Relaxed surfaces of Tl3TaS4 (I-43m)

Miller indices refer to the conventional cell with roughly a = 7.7 Å. A slab's termination, or an adsorbate's site, needn't be the most stable one. Unless it was free, the lattice is the bulk crystal's, which may come from another functional.

A (110) slab (12 S, 3 Ta and 9 Tl atoms), relaxed in r2SCAN+rVV10 with the first 12 atoms held:
24
Lattice="6.6269 0 0 -2.209 6.2479 0 0 0 31.1325" pbc="T T F"
S 1.45 2.05 12.015
Tl 4.418 1.562 12.861
Tl 0 4.686 12.861
S 3.659 5.174 13.707
Ta 0 0 15.566
S 2.277 0 15.566
S -0.759 2.147 15.566
Tl 2.209 3.124 15.566
S 3.659 5.174 17.426
Tl 4.418 1.562 18.272
Tl 0 4.686 18.272
S 1.45 2.05 19.118
Tl 4.11 1.032 7.91
S 1.376 1.956 8.323
S 4.421 2.985 10.067
Ta 2.147 3.111 10.114
S 1.478 5.293 10.192
Tl -1.971 6.139 10.241
S 1.478 5.293 20.941
Tl -1.971 6.139 20.891
Ta 2.147 3.111 21.018
S 4.421 2.985 21.065
S 1.376 1.956 22.809
Tl 4.11 1.032 23.223

A (100) slab (12 S, 3 Ta and 9 Tl atoms), relaxed in r2SCAN+rVV10 with the first 8 atoms held:
24
Lattice="7.6521 0 0 0 7.6521 0 0 0 25.1818" pbc="T T F"
S 5.141 2.511 11.276
S 2.511 5.141 11.276
Tl 0 0 12.591
Tl 3.826 0 12.591
Tl 0 3.826 12.591
Ta 3.826 3.826 12.591
S 2.511 2.511 13.906
S 5.141 5.141 13.906
S 6.324 1.328 7.538
S 1.328 6.324 7.538
Ta 0 0 8.784
Tl 3.826 0 8.776
Tl 0 3.826 8.776
Tl 3.826 3.826 8.957
S 1.348 1.348 10.085
S 6.304 6.304 10.085
S 6.304 1.348 15.097
S 1.348 6.304 15.097
Tl 3.826 3.826 16.224
Ta 0 0 16.397
Tl 3.826 0 16.406
Tl 0 3.826 16.406
S 1.328 1.328 17.643
S 6.324 6.324 17.643

A (110) slab (16 S, 4 Ta and 12 Tl atoms), relaxed in r2SCAN+rVV10 with the first 12 atoms held:
32
Lattice="6.6269 0 0 -2.209 6.2479 0 0 0 36.5433" pbc="T T F"
Ta 0 0 15.566
S 2.277 0 15.566
S -0.759 2.147 15.566
Tl 2.209 3.124 15.566
S 3.659 5.174 17.426
Tl 4.418 1.562 18.272
Tl 0 4.686 18.272
S 1.45 2.05 19.118
Tl 0 0 20.977
Ta 2.209 3.124 20.977
S 4.486 3.124 20.977
S 1.45 5.271 20.977
Tl 4.086 1.041 7.897
S 1.349 1.965 8.311
S 4.393 2.995 10.052
Ta 2.118 3.127 10.098
S 1.454 5.309 10.184
Tl -1.97 6.133 10.243
S 1.414 2.074 12
Tl 4.41 1.559 12.808
Tl 0.054 4.687 12.91
S 3.667 5.167 13.707
S 1.458 2.044 22.836
Tl 4.472 1.563 23.633
Tl -0.008 4.683 23.736
S 3.623 5.198 24.544
Tl 2.448 3.009 26.3
Ta 6.536 0.003 26.446
S -0.755 2.185 26.359
S -0.025 6.118 26.491
S 3.558 5.089 28.232
Tl -0.332 4.165 28.646
